Relaxed structures from a DFT study of interstitial H near the interface of amorphous Al2O3 on amorphous SiO2

They can include metastable forms and reference structures, such as a clean host or a free molecule. Learned potentials proposed many of the starting structures, and made any amorphous part.

A periodic cell (Al52HO148Si35, net moment 1 μB), relaxed in HSE06:
236
Lattice="11 0 0 0 11 0 0 0 24.3453" pbc="T T T"
Al 2.53 2.814 0.038
Al 2.19 8.84 0.013
Al 5.432 1.013 0.095
O 0.982 1.981 0.229
O 2.991 6.117 0.255
Si 7.104 7.475 0.263
O 4.017 8.877 0.283
O 4.144 2.152 0.445
Si 8.882 5.242 0.422
Al 5.982 4.853 0.568
O 2.25 10.542 0.648
Al 10.532 2.869 0.789
Al 0.584 0.344 0.856
O 7.646 4.419 1.141
O 9.682 1.415 1.227
O 6.05 6.577 1.164
Al 9.876 7.825 1.207
O 8.107 8.356 1.239
O 1.822 8.096 1.594
Al 3.756 10.176 1.579
O 5.175 0.205 1.702
O 2.59 3.518 1.686
O 9.552 6.109 1.661
Al 2.39 6.42 1.839
O 5.426 4.108 2.038
Al 4.17 2.936 2.132
O 10.892 3.549 2.376
Al 8.556 1.275 2.55
O 10.537 8.527 2.624
O 0.569 10.876 2.592
O 1.202 5.534 2.816
Al 7.434 9.115 2.834
O 7.532 10.86 2.768
Al 10.352 5.16 2.933
Al 5.42 6.808 2.889
Al 1.274 9.22 2.916
O 7.138 2.308 3.036
Al 7.124 4.162 2.98
O 5.848 8.468 2.964
Al 1.545 3.676 3.099
O 3.672 6.511 3.108
Al 5.947 0.881 3.238
O 3.065 9.902 3.163
O 4.428 1.968 3.579
O 8.769 4.569 3.654
O 6.308 5.611 3.893
Al 0.288 0.908 3.978
O 9.581 1.42 3.987
O 1.584 2.064 3.963
O 8.417 8.386 4.08
O 2.885 4.054 4.242
O 10.411 6.287 4.407
Al 10.201 8.126 4.372
O 0.977 8.623 4.577
O 5.551 10.838 4.648
Al 3.072 5.734 4.65
Al 3.861 10.283 4.694
Al 3.166 2.358 4.949
H 0.278 6.209 4.897
O 10.724 3.469 5.427
Al 9.103 5.103 5.38
Al 9.363 2.374 5.458
O 0.197 10.956 5.49
O 2.986 0.569 5.56
O 3.564 8.797 5.611
Al 6.194 5.955 5.728
O 1.803 6.413 5.747
O 4.367 5.771 5.787
Al 7.875 8.212 5.805
O 7.986 6.376 5.876
O 8.237 3.615 5.976
Al 1.897 8.266 6.073
O 7.962 10.052 6.079
Al 6.475 0.021 6.216
O 6.11 7.719 6.219
O 9.803 8.354 6.193
Al 9.667 10.454 6.475
Al 1.589 0.23 6.58
O 6.492 1.659 6.597
O 3.462 3.036 6.632
O 10.208 5.506 6.745
O 9.446 1.259 6.775
Al 4.689 8.498 6.931
O 6.048 4.612 6.973
Al 7.019 3.165 7.143
Al 10.971 3.986 7.078
Al 4.294 4.597 7.237
O 5.579 9.986 7.244
O 1.694 9.658 7.353
O 1.217 1.568 7.658
O 1.534 4.36 7.684
Al 1.857 6.13 7.671
Al 9.764 6.905 7.694
Al 2.48 2.904 8.24
O 10.082 10.508 8.204
Al 10.483 1.349 8.348
O 3.532 5.906 8.293
O 10.073 3.151 8.372
O 0.371 6.889 8.504
O 8.71 8.139 8.524
O 4.008 8.803 8.578
O 8.617 5.715 8.736
O 7.29 3.314 8.935
O 4.214 3.636 8.938
Al 2.399 9.388 8.99
Al 5.673 9.645 9.002
Al 8.895 9.732 9.24
Al 8.904 4.071 9.343
O 7.289 10.418 9.316
Al 7.688 7.027 9.431
O 5.033 0.164 9.715
O 6.194 7.957 9.659
Al 5.767 3.663 9.842
O 1.906 2.752 9.93
O 2.397 10.866 9.968
Al 3.677 5.389 10.102
O 10.811 1.059 10.169
O 1.784 5.464 10.251
Al 0.674 6.852 10.253
O 1.864 8.215 10.297
O 5.58 5.314 10.375
Al 6.64 0.668 10.518
Al 1.567 1.254 10.798
O 9.489 9.894 10.841
O 8.272 1.252 10.898
O 9.697 4.183 10.883
O 5.897 2.431 11.119
O 3.986 6.895 11.118
Al 3.988 10.835 11.089
Si 9.626 0.442 11.195
O 7.757 6.75 11.154
Al 5.828 6.988 11.238
O 10.305 7.253 11.188
Al 1.552 3.962 11.303
Si 2.9 7.998 11.609
O 3.343 4.132 11.703
O 3.651 9.339 11.877
O 5.795 10.913 11.934
O 3.078 1.002 12.053
O 0.933 2.365 12.185
Si 9.042 7.079 12.151
O 7.559 3.996 12.286
Si 9.141 4.301 12.396
Si 6.415 2.96 12.623
O 0.907 4.928 12.638
O 10.158 0.643 12.705
O 1.983 7.37 12.763
O 5.995 7.754 12.812
O 9.249 5.76 13.056
O 8.565 8.252 13.15
Si 10.775 2.019 13.304
Si 3.699 4.018 13.3
O 9.725 3.207 13.399
O 5.298 3.846 13.383
Si 6.071 0.234 13.494
O 6.843 1.674 13.508
Si 1.65 5.981 13.569
Si 3.224 1.105 13.686
Si 7.071 8.406 13.807
O 3.09 2.683 14.016
O 3.079 5.314 14.053
O 6.866 10.007 14.127
O 4.633 0.498 14.178
O 2.109 0.195 14.406
O 0.152 1.744 14.843
O 0.708 6.418 14.783
O 7.042 7.721 15.272
Si 1.055 0.62 15.557
O 0.224 10.373 16.111
Si 0.019 6.502 16.215
O 9.827 5.426 16.441
O 10.395 7.973 16.468
O 1.862 1.267 16.776
Si 6.875 7.809 16.865
Si 10.715 9.345 17.246
O 1.165 6.215 17.304
O 5.423 7.219 17.263
O 7.092 9.382 17.337
O 8.17 1.156 17.585
O 7.827 6.706 17.568
O 1.689 3.663 17.716
Si 8.87 5.499 17.75
O 8.237 3.988 17.938
O 3.198 8.202 17.888
O 9.46 9.953 18.038
Si 1.893 2.127 18.114
Si 7.98 10.561 18.071
Si 1.876 5.162 18.273
O 3.441 5.59 18.288
Si 4.229 7.019 18.296
O 0.768 9.053 18.421
Si 8.052 2.495 18.562
O 3.329 1.943 18.84
O 9.769 6.025 19.001
Si 2.257 8.94 18.959
O 0.8 1.525 19.179
O 6.573 2.285 19.22
O 2.806 10.414 19.209
O 7.331 10.764 19.555
O 1.127 5.175 19.718
O 9.106 2.385 19.819
O 4.717 7.205 19.846
Si 3.4 0.722 19.901
Si 6.4 0.96 20.151
O 4.903 0.43 20.271
Si 10.687 5.673 20.284
O 2.342 8.068 20.324
Si 0.861 1.319 20.8
O 9.721 4.645 21.075
Si 3.672 7.493 21.059
O 2.434 1.1 21.17
Si 9.676 3.066 21.184
O 10.987 0.122 21.425
O 0.023 6.747 21.412
O 0.214 2.635 21.454
O 6.739 1.37 21.65
O 3.39 6.197 21.953
O 4.313 8.653 21.991
O 9.941 8.907 22.082
O 8.796 2.655 22.472
Si 0.029 7.816 22.592
Si 10.109 10.414 22.592
O 8.658 0.07 22.802
Si 7.808 1.432 22.828
O 1.516 8.384 22.879
O 2.603 3.965 23.142
Si 3.498 5.29 23.288
Si 4.986 9.207 23.313
O 5.125 10.776 23.306
O 5.062 4.873 23.508
O 6.386 8.427 23.574
O 8.001 6.314 23.885
O 10.518 7.342 24.052
O 10.802 10.328 24.053
O 7.004 1.677 24.204
O 9.959 4.232 24.227

A periodic cell (Al52HO148Si35, net moment 1 μB), relaxed in HSE06:
236
Lattice="11 0 0 0 11 0 0 0 24.3453" pbc="T T T"
Al 5.39 1.073 0.053
Al 2.48 2.86 0.071
O 0.913 2.041 0.164
O 3.827 9 0.211
O 3.065 6.114 0.334
Si 7.019 7.504 0.274
O 4.14 2.244 0.445
Si 8.767 5.222 0.398
Al 5.872 4.895 0.616
Al 10.469 2.915 0.716
O 2.246 10.802 0.757
Al 0.525 0.497 1.012
O 7.532 4.435 1.155
O 5.967 6.618 1.192
Al 9.834 7.749 1.196
O 8.07 8.344 1.236
O 9.751 1.409 1.326
O 1.752 8.249 1.513
O 9.494 6.041 1.624
Al 3.716 10.23 1.558
O 5.158 0.248 1.667
O 2.522 3.497 1.739
Al 2.362 6.585 1.824
O 5.343 4.167 2.116
Al 4.111 2.96 2.153
O 10.861 3.652 2.226
Al 8.558 1.287 2.607
O 10.474 8.568 2.563
O 0.505 10.947 2.721
O 7.515 10.879 2.744
O 1.196 5.678 2.774
Al 7.43 9.136 2.812
Al 5.377 6.881 2.916
Al 1.204 9.294 2.874
O 7.093 2.31 2.975
Al 7.07 4.172 2.972
Al 10.333 5.18 2.998
O 5.825 8.537 2.964
Al 1.453 3.811 3.127
Al 5.934 0.903 3.183
O 3.621 6.65 3.173
O 3.047 9.943 3.152
O 4.384 1.974 3.593
O 8.677 4.425 3.719
O 6.312 5.7 3.914
O 1.55 2.114 3.959
Al 0.227 0.985 4.131
O 9.466 1.367 4.121
O 8.386 8.46 4.1
O 2.839 4.137 4.291
O 10.094 6.351 4.28
Al 10.182 8.06 4.296
O 0.958 8.604 4.492
Al 3.86 10.379 4.633
Al 3.029 5.819 4.686
O 5.568 10.903 4.65
Al 3.098 2.406 4.923
H 0.04 3.528 4.93
Al 9.1 5.248 5.298
O 2.966 0.589 5.577
O 3.577 8.891 5.576
O 0.22 10.896 5.574
Al 9.047 2.14 5.672
O 10.812 2.855 5.707
Al 6.17 6.002 5.724
O 4.367 5.776 5.801
Al 7.894 8.224 5.793
Al 1.9 8.368 5.917
O 7.975 6.408 6.031
O 1.976 6.623 6.041
Al 6.599 0.053 6.129
O 7.052 1.734 6.218
O 8.521 3.74 6.233
O 6.105 7.797 6.156
O 9.849 8.327 6.202
O 8.017 10.012 6.154
Al 1.62 0.162 6.622
O 3.461 3.012 6.636
O 10.348 5.451 6.646
Al 9.746 10.303 6.582
Al 4.756 8.663 6.839
O 6.044 4.57 6.918
O 9.46 1.081 6.986
Al 7.122 3.243 7.135
Al 10.813 3.86 7.157
Al 4.283 4.57 7.21
O 5.63 10.146 7.238
O 1.74 9.504 7.339
Al 9.818 6.87 7.577
O 1.436 4.196 7.688
Al 1.766 5.912 7.698
O 1.293 1.405 7.796
Al 2.471 2.819 8.255
O 3.444 5.824 8.291
O 10.23 10.33 8.311
O 0.448 6.906 8.43
Al 10.544 1.21 8.452
O 10.081 3.017 8.513
O 8.793 8.054 8.544
O 4.059 8.801 8.484
O 8.696 5.604 8.713
O 7.27 3.245 8.93
O 4.214 3.578 8.931
Al 2.469 9.386 9
Al 5.756 9.616 8.979
Al 8.977 9.625 9.317
Al 8.908 3.978 9.409
Al 7.747 6.928 9.376
O 7.369 10.347 9.355
O 6.242 7.883 9.566
O 5.105 0.115 9.723
Al 5.752 3.599 9.845
O 1.919 2.716 9.967
O 2.471 10.853 9.968
Al 3.656 5.322 10.093
O 1.742 5.423 10.226
Al 0.685 6.849 10.204
O 10.865 0.957 10.265
O 5.578 5.259 10.338
O 1.9 8.193 10.253
Al 6.701 0.609 10.546
Al 1.612 1.219 10.847
O 8.316 1.213 10.938
O 9.72 4.131 10.931
O 9.496 9.838 10.941
O 5.924 2.39 11.134
O 7.773 6.674 11.106
O 3.993 6.855 11.051
Al 5.842 6.939 11.149
O 10.308 7.216 11.136
Al 4.046 10.813 11.104
Si 9.654 0.385 11.281
Al 1.525 3.933 11.312
Si 2.929 7.96 11.574
O 3.335 4.127 11.692
O 3.687 9.297 11.838
O 5.809 10.896 11.954
O 3.099 0.953 12.079
Si 9.047 7.04 12.109
O 0.948 2.338 12.225
O 7.58 3.965 12.312
Si 9.159 4.275 12.437
Si 6.429 2.933 12.639
O 0.91 4.908 12.65
O 1.999 7.342 12.716
O 5.986 7.759 12.688
O 10.162 0.626 12.792
O 9.267 5.751 13.051
O 8.549 8.217 13.091
Si 3.706 4.013 13.29
Si 10.796 2.01 13.357
O 5.305 3.835 13.365
Si 6.087 0.206 13.518
O 6.853 1.649 13.532
O 9.741 3.196 13.453
Si 1.657 5.975 13.56
Si 3.244 1.091 13.714
Si 7.047 8.358 13.728
O 3.115 2.674 14.011
O 3.089 5.309 14.041
O 6.869 9.952 14.111
O 4.651 0.475 14.202
O 2.133 0.202 14.456
O 0.718 6.457 14.756
O 0.195 1.771 14.894
O 6.951 7.581 15.139
Si 1.077 0.63 15.608
O 0.226 10.377 16.105
Si 0.028 6.5 16.195
O 9.843 5.404 16.374
O 10.423 7.97 16.496
Si 6.86 7.749 16.734
O 1.861 1.262 16.847
O 7.176 9.333 17.053
O 5.409 7.266 17.246
O 1.183 6.203 17.262
Si 10.734 9.355 17.256
O 7.8 6.641 17.438
O 8.134 1.129 17.508
Si 8.846 5.446 17.659
O 1.743 3.679 17.782
O 8.179 3.945 17.839
O 3.234 8.315 17.93
Si 7.949 10.504 17.899
O 9.45 9.951 18.012
Si 1.944 2.142 18.177
Si 1.897 5.203 18.282
O 3.448 5.661 18.277
Si 4.235 7.091 18.309
O 0.806 9.152 18.432
Si 8.09 2.454 18.511
O 3.401 1.935 18.848
O 9.73 5.984 18.912
Si 2.279 9.009 19.026
O 0.873 1.568 19.274
O 7.114 10.566 19.278
O 6.733 2.19 19.383
O 2.841 10.451 19.425
O 9.277 2.433 19.632
O 1.127 5.284 19.713
O 4.722 7.228 19.86
Si 3.453 0.809 20.013
Si 6.492 0.771 20.152
Si 10.653 5.746 20.22
O 2.324 8.04 20.32
O 4.944 0.573 20.455
Si 0.922 1.366 20.895
O 9.784 4.673 21.034
Si 9.618 3.101 21.079
Si 3.664 7.51 21.074
O 2.511 1.315 21.253
O 10.843 6.926 21.276
O 0.273 0.027 21.517
O 7.168 0.643 21.586
O 0.06 2.544 21.562
O 4.296 8.709 21.949
O 3.381 6.233 21.988
O 8.44 2.804 22.134
O 9.855 9.05 22.241
Si 10.936 7.857 22.572
Si 10.334 10.494 22.724
Si 7.895 1.426 22.768
O 1.436 8.405 22.847
O 9.176 0.515 23.126
O 2.542 4.026 23.18
Si 3.481 5.322 23.327
Si 4.872 9.278 23.312
O 5.023 10.85 23.274
O 5.04 4.867 23.502
O 6.271 8.503 23.65
O 7.889 6.33 23.888
O 6.962 1.693 24.046
O 10.444 7.294 24.005
O 9.726 4.148 24.102
O 0.098 10.237 24.171
Al 1.889 9.188 24.308

A periodic cell (Al52HO148Si35, charge -1), relaxed in HSE06:
236
Lattice="11 0 0 0 11 0 0 0 24.3453" pbc="T T T"
Al 2.347 8.712 0.026
Al 5.346 0.98 0.134
Al 2.529 2.896 0.086
O 2.899 6.191 0.187
Si 7.17 7.469 0.159
O 4.171 8.678 0.247
O 1.04 1.985 0.323
Si 8.918 5.214 0.412
O 4.117 2.191 0.482
Al 6.003 4.855 0.535
O 2.52 10.402 0.639
Al 0.977 0.26 0.772
Al 10.521 2.858 0.829
O 9.429 1.595 1.147
O 7.651 4.41 1.103
O 6.113 6.596 1.085
Al 9.858 7.812 1.246
O 8.097 8.392 1.163
O 1.847 8.088 1.615
O 5.17 0.201 1.735
O 2.614 3.678 1.69
O 9.522 6.097 1.664
Al 4.093 9.801 1.749
Al 2.347 6.395 1.82
O 5.423 4.188 2.032
Al 4.167 3.011 2.146
O 10.896 3.608 2.382
Al 8.475 1.38 2.536
O 0.669 10.923 2.496
O 5.634 8.648 2.614
O 10.512 8.615 2.601
Al 7.338 9.205 2.717
Al 5.422 6.878 2.762
O 7.491 10.933 2.776
O 1.188 5.59 2.859
Al 1.288 9.229 2.921
Al 7.105 4.211 2.98
Al 10.303 5.206 3.023
O 3.707 6.528 3.001
O 7.05 2.364 3.072
Al 1.53 3.766 3.116
O 3.088 9.833 3.201
Al 5.899 0.927 3.267
O 4.416 2.038 3.579
O 8.72 4.472 3.701
O 6.31 5.765 3.84
Al 0.287 0.984 3.852
O 9.591 1.537 3.903
O 1.598 2.134 3.913
O 8.206 8.393 3.958
O 2.896 4.123 4.254
O 10.166 6.363 4.333
Al 10.16 8.108 4.314
Al 3.103 5.825 4.565
O 0.964 8.611 4.558
Al 3.793 10.303 4.736
O 5.481 10.848 4.654
Al 3.17 2.423 4.922
Al 9.39 2.562 5.346
O 0.194 0.064 5.36
O 10.792 3.614 5.404
Al 9.123 5.322 5.39
H 1.923 6.594 5.359
O 2.984 0.661 5.529
Al 6.179 6.08 5.704
Al 7.865 8.335 5.729
O 3.493 8.819 5.667
O 4.34 5.863 5.767
O 7.933 6.501 5.919
O 9.725 8.698 5.953
O 8.334 3.769 6.083
Al 1.788 8.341 6.1
O 7.841 10.168 6.07
Al 6.377 0.106 6.241
O 6.06 7.858 6.167
Al 9.61 10.532 6.308
Al 1.538 0.338 6.473
O 6.436 1.771 6.507
O 9.446 1.372 6.631
O 3.5 3.086 6.637
O 10.24 5.668 6.822
O 6.051 4.686 6.913
Al 4.66 8.583 6.938
Al 7.023 3.243 7.102
Al 10.977 4.106 7.063
Al 4.31 4.675 7.199
O 1.669 9.82 7.235
O 5.458 10.112 7.323
O 1.179 1.658 7.571
O 1.571 4.396 7.686
O 1.7 7.549 7.685
O 9.993 10.589 8.076
Al 10.422 1.41 8.199
Al 2.478 2.898 8.151
Al 9.773 6.604 8.171
O 3.689 5.921 8.343
O 10.084 3.221 8.375
Al 1.843 5.975 8.459
O 8.807 8.044 8.626
O 3.971 8.773 8.607
Al 2.204 9.039 8.785
O 7.255 3.229 8.916
O 8.437 5.613 8.863
O 4.317 3.653 9.02
Al 5.624 9.605 9.065
Al 8.897 9.735 9.138
O 0.119 6.274 9.206
O 7.261 10.358 9.249
Al 8.84 3.959 9.402
Al 7.638 7.029 9.515
O 6.154 7.925 9.747
O 2.176 10.621 9.829
O 2.028 2.629 9.856
Al 5.84 3.543 9.944
O 5.042 0.05 9.992
O 10.796 1.116 10.038
Al 3.963 5.33 10.044
O 2.113 5.307 10.149
O 1.885 7.935 10.442
O 5.77 5.23 10.492
Al 6.737 0.542 10.571
Al 1.475 1.165 10.646
O 8.314 1.367 10.64
O 9.495 9.966 10.739
Al 0.662 6.564 10.848
Al 3.618 10.629 10.856
Si 9.606 0.517 11.048
O 9.49 4.179 10.989
Al 1.753 3.859 11.197
O 4.098 6.75 11.224
O 5.938 2.345 11.288
O 7.816 6.875 11.252
Al 5.908 6.955 11.386
O 10.396 7.454 11.599
Si 3.01 7.872 11.657
O 3.41 3.935 11.817
O 3.766 9.236 11.82
O 2.801 0.771 11.936
O 6.628 10.603 12.015
O 0.92 2.472 12.076
O 0.955 5.265 12.241
Si 9.034 7.173 12.341
Si 9.045 4.324 12.525
O 10.105 0.771 12.565
O 7.497 3.937 12.627
Si 6.378 2.843 12.828
O 2.239 7.355 12.989
O 5.991 7.636 12.999
Si 10.804 2.075 13.216
O 9.167 5.786 13.166
O 8.52 8.315 13.348
Si 3.645 3.773 13.403
Si 6.24 0.058 13.473
Si 3.176 0.84 13.54
O 9.863 3.327 13.482
O 5.229 3.674 13.619
Si 1.653 5.952 13.566
O 4.647 0.276 13.693
O 6.844 1.567 13.705
O 3.044 2.383 13.993
Si 7.027 8.341 14.002
O 2.843 4.99 14.127
O 2.174 10.945 14.431
O 6.706 9.883 14.462
O 0.272 1.651 14.691
O 0.588 6.259 14.712
O 7.104 7.56 15.414
Si 1.093 0.527 15.492
O 0.167 10.365 16.08
Si 10.965 6.434 16.184
O 10.421 7.937 16.416
O 9.738 5.419 16.469
O 1.864 1.219 16.713
Si 6.851 7.729 16.98
O 1.134 6.128 17.242
Si 10.692 9.314 17.207
O 5.381 7.131 17.274
O 7.029 9.31 17.427
O 8.157 1.103 17.623
O 1.617 3.603 17.702
Si 8.846 5.461 17.827
O 7.781 6.659 17.758
O 3.127 8.095 17.842
O 8.229 3.942 17.98
O 9.419 9.875 18.001
Si 1.861 2.064 18.066
Si 7.949 10.504 18.102
Si 1.833 5.101 18.253
O 3.404 5.502 18.259
Si 4.173 6.937 18.284
O 0.755 9.063 18.381
Si 8.046 2.446 18.6
O 3.293 1.91 18.808
Si 2.248 8.915 18.906
O 9.797 5.979 19.038
O 0.758 1.45 19.108
O 2.883 10.368 19.075
O 6.565 2.243 19.248
O 7.316 10.717 19.589
O 1.136 5.166 19.721
O 9.103 2.355 19.847
O 4.658 7.165 19.821
Si 3.386 0.671 19.851
Si 6.395 0.921 20.19
O 4.881 0.432 20.289
Si 10.707 5.652 20.336
O 2.316 8.103 20.304
Si 0.808 1.253 20.733
Si 3.637 7.505 21.042
O 2.373 0.977 21.096
O 9.752 4.609 21.115
Si 9.68 3.027 21.218
O 10.866 0.095 21.313
O 0.229 2.586 21.419
O 0.033 6.741 21.453
O 6.769 1.311 21.672
O 3.352 6.201 21.917
O 4.324 8.656 21.941
O 9.97 8.908 22.163
O 8.794 2.62 22.496
Si 0.071 7.819 22.645
Si 10.126 10.44 22.61
O 8.661 0.046 22.896
Si 7.797 1.406 22.897
O 1.571 8.367 22.895
O 2.583 3.984 23.132
Si 3.458 5.322 23.27
Si 5.05 9.154 23.266
O 5.148 10.722 23.332
O 6.472 8.379 23.413
O 5.02 4.92 23.512
O 8.075 6.292 23.83
O 10.966 10.484 23.974
O 10.573 7.364 24.109
O 6.897 1.693 24.195
O 10.02 4.236 24.214

A periodic cell (Al52O148Si35), relaxed in r2SCAN:
235
Lattice="11 0 0 0 11 0 0 0 24.3453" pbc="T T T"
O 2.847 6.303 0.022
Al 2.438 8.367 0.035
Al 2.576 2.947 0.097
Si 7.282 7.445 0.08
Al 5.296 0.965 0.175
Si 8.992 5.169 0.338
O 4.277 8.544 0.255
O 1.162 1.962 0.474
Al 6.072 4.773 0.476
O 4.056 2.163 0.635
O 2.558 10.157 0.687
Al 1.122 0.173 0.802
Al 10.626 2.859 0.841
O 7.731 4.348 1.037
O 6.259 6.529 1.012
O 8.207 8.35 1.123
O 9.467 1.683 1.189
Al 9.952 7.758 1.24
O 2.627 3.972 1.603
O 5.23 0.071 1.708
O 9.549 6.041 1.652
O 1.863 7.847 1.669
Al 4.125 9.699 1.709
Al 2.473 6.158 1.761
O 5.493 4.104 1.984
Al 4.126 3.084 2.31
O 0.027 3.776 2.359
O 0.79 10.844 2.544
Al 8.527 1.344 2.553
O 5.77 8.593 2.598
O 10.571 8.551 2.628
Al 5.61 6.85 2.666
Al 7.458 9.145 2.68
O 3.933 6.431 2.767
O 7.589 10.869 2.764
Al 7.081 4.089 2.943
Al 1.377 9.079 2.926
O 7.071 2.269 3.091
Al 10.081 5.093 3.052
Al 5.947 0.793 3.223
Al 1.608 3.772 3.163
O 3.165 9.663 3.21
O 1.666 5.59 3.351
O 4.454 1.808 3.517
O 8.653 4.339 3.726
O 6.317 5.69 3.833
Al 0.356 0.918 3.866
O 9.673 1.517 3.903
O 1.627 2.164 3.954
O 3.367 3.874 3.955
O 8.268 8.314 3.961
Al 3.293 5.616 4.202
O 10.167 6.253 4.322
Al 10.197 8.013 4.325
O 1.04 8.399 4.585
O 5.545 10.726 4.645
Al 3.854 10.204 4.727
Al 3.313 2.274 4.9
Al 9.38 2.519 5.358
O 10.746 3.629 5.418
O 0.269 10.984 5.37
O 3.026 0.575 5.52
Al 9.126 5.251 5.464
Al 6.154 6.056 5.647
O 4.104 5.887 5.679
Al 7.877 8.284 5.731
O 3.442 8.805 5.736
O 7.921 6.453 5.914
O 9.781 8.636 5.962
O 8.302 3.715 6.114
O 6.007 7.79 6.146
O 7.871 10.102 6.088
Al 6.392 0.036 6.24
Al 1.72 8.524 6.192
Al 9.642 10.473 6.332
Al 1.576 0.382 6.501
O 6.392 1.716 6.479
O 9.482 1.313 6.617
O 3.443 3.073 6.556
O 5.925 4.652 6.774
O 10.239 5.647 6.851
Al 4.622 8.511 6.988
Al 6.929 3.22 7.064
Al 10.986 4.077 7.094
Al 4.188 4.699 7.117
O 1.635 9.899 7.346
O 5.46 10.041 7.313
O 1.174 1.698 7.571
O 1.67 7.548 7.623
O 1.596 4.414 7.668
O 9.989 10.554 8.104
Al 10.417 1.384 8.225
Al 2.503 2.909 8.183
Al 9.744 6.604 8.184
O 3.686 5.972 8.303
O 10.056 3.197 8.374
Al 1.816 6.005 8.444
O 8.755 8.041 8.616
O 3.928 8.791 8.646
O 8.4 5.596 8.845
O 7.175 3.239 8.87
O 4.235 3.645 8.941
Al 2.184 9.09 8.876
Al 5.593 9.633 9.074
O 0.109 6.303 9.197
Al 8.854 9.731 9.16
O 7.231 10.399 9.237
Al 8.789 3.928 9.394
Al 7.582 7.008 9.497
O 6.12 7.949 9.736
O 1.98 2.659 9.872
Al 5.758 3.552 9.901
O 2.16 10.668 9.888
O 5.004 0.106 9.958
Al 3.933 5.402 10.025
O 10.776 1.118 10.055
O 2.103 5.344 10.13
O 5.721 5.25 10.426
O 1.864 7.975 10.438
Al 6.702 0.601 10.55
O 8.292 1.425 10.62
Al 1.444 1.204 10.704
Al 0.637 6.594 10.845
O 9.426 9.992 10.765
Al 3.619 10.701 10.901
O 9.495 4.199 10.959
Si 9.566 0.546 11.062
Al 1.718 3.897 11.205
O 4.074 6.79 11.233
O 7.774 6.877 11.237
O 5.887 2.376 11.255
Al 5.884 7.005 11.397
O 10.355 7.494 11.544
Si 2.99 7.921 11.673
O 3.38 3.965 11.813
O 3.76 9.279 11.829
O 2.794 0.831 11.983
O 6.566 10.651 11.989
O 0.886 2.505 12.1
O 0.927 5.308 12.23
Si 9.006 7.207 12.313
O 7.465 3.993 12.539
Si 9.026 4.358 12.494
O 10.062 0.802 12.579
Si 6.354 2.897 12.791
O 2.19 7.409 12.985
O 5.973 7.692 13.002
O 9.155 5.822 13.139
Si 10.761 2.106 13.241
O 8.508 8.369 13.298
Si 3.624 3.827 13.406
Si 6.227 0.113 13.465
O 9.81 3.359 13.479
Si 3.163 0.902 13.595
O 5.216 3.733 13.593
Si 1.613 5.999 13.57
O 4.639 0.337 13.729
O 6.846 1.624 13.659
O 3.026 2.451 14.032
Si 7.032 8.397 13.993
O 2.822 5.054 14.118
O 6.72 9.943 14.447
O 2.163 0.01 14.489
O 0.23 1.685 14.716
O 0.531 6.294 14.703
O 7.156 7.61 15.396
Si 1.052 0.569 15.539
O 0.135 10.382 16.099
Si 10.902 6.47 16.179
O 10.334 7.968 16.407
O 9.689 5.436 16.467
O 1.779 1.264 16.785
Si 6.841 7.772 16.956
O 1.086 6.199 17.233
O 5.346 7.193 17.172
Si 10.644 9.328 17.221
O 7.006 9.35 17.418
O 8.129 1.139 17.667
O 1.598 3.674 17.698
Si 8.799 5.484 17.831
O 7.732 6.686 17.763
O 3.128 8.216 17.823
O 8.175 3.97 18.01
O 9.392 9.908 18.038
Si 1.805 2.142 18.119
Si 7.918 10.533 18.125
Si 1.81 5.178 18.238
O 3.376 5.599 18.22
Si 4.162 7.028 18.217
O 0.705 9.025 18.389
Si 8 2.478 18.648
O 3.243 1.971 18.854
Si 2.206 8.962 18.913
O 9.762 5.997 19.035
O 2.735 10.45 19.135
O 0.696 1.59 19.196
O 6.521 2.257 19.301
O 7.271 10.723 19.612
O 1.135 5.236 19.72
O 4.701 7.241 19.744
Si 3.323 0.731 19.898
O 9.054 2.409 19.906
Si 6.34 0.917 20.217
O 4.821 0.427 20.296
Si 10.698 5.714 20.324
O 2.336 8.116 20.292
Si 0.755 1.284 20.805
Si 3.681 7.52 20.978
O 2.337 1.074 21.162
O 9.8 4.663 21.156
O 10.894 0.022 21.31
Si 9.602 3.093 21.283
O 10.992 6.86 21.395
O 0.089 2.519 21.607
O 6.699 1.267 21.717
O 3.401 6.166 21.796
O 4.367 8.611 21.95
O 9.901 8.941 22.346
O 8.586 2.815 22.512
Si 0.073 7.854 22.656
Si 10.137 10.501 22.666
O 8.716 0.219 22.929
Si 7.731 1.494 22.919
O 1.573 8.402 22.896
O 2.594 3.986 23.101
Si 3.471 5.33 23.168
Si 5.094 9.123 23.271
O 6.558 8.397 23.384
O 5.105 10.698 23.365
O 5.008 4.919 23.516
O 8.187 6.264 23.747
O 10.991 10.585 24.018
O 10.669 7.27 24.117
O 6.822 1.743 24.229
O 10.148 4.216 24.189
